Relaxed surfaces of Li8HfO6 (R-3)

Miller indices refer to the conventional cell with roughly a = 5.4 Å, c = 15.3 Å. A slab's termination, or an adsorbate's site, needn't be the most stable one. Unless it was free, the lattice is the bulk crystal's, which may come from another functional.

A (0001) slab (2 Hf, 16 Li and 12 O atoms), relaxed in r2SCAN:
30
Lattice="5.4434 0 0 -2.7217 4.7141 0 0 0 23.8531" pbc="T T F"
Li 3.482 0.024 7.531
Li 1.002 1.686 7.531
Li 3.681 3.003 7.531
O -0.834 1.487 8.127
O 1.851 3.248 8.127
O -1.017 4.693 8.127
Li 0 3.143 9.275
Hf 0 0 9.368
Li 2.722 1.571 9.468
O 3.75 0.037 10.614
O 0.879 1.448 10.614
O 3.536 3.229 10.614
Li -0.929 1.753 11.235
Li 1.668 3.033 11.235
Li -0.739 4.642 11.235
Li 3.775 0.11 12.618
Li 0.929 1.39 12.618
Li 3.461 3.215 12.618
O -0.879 1.695 13.239
O 1.694 3.105 13.239
O -0.815 4.628 13.239
Li 2.722 1.571 14.385
Hf 0 3.143 14.485
Li 0 0 14.578
O 0.834 1.656 15.726
O -1.705 3.164 15.726
O 0.871 4.608 15.726
Li 1.762 0.139 16.322
Li 4.442 1.456 16.322
Li 1.961 3.118 16.322
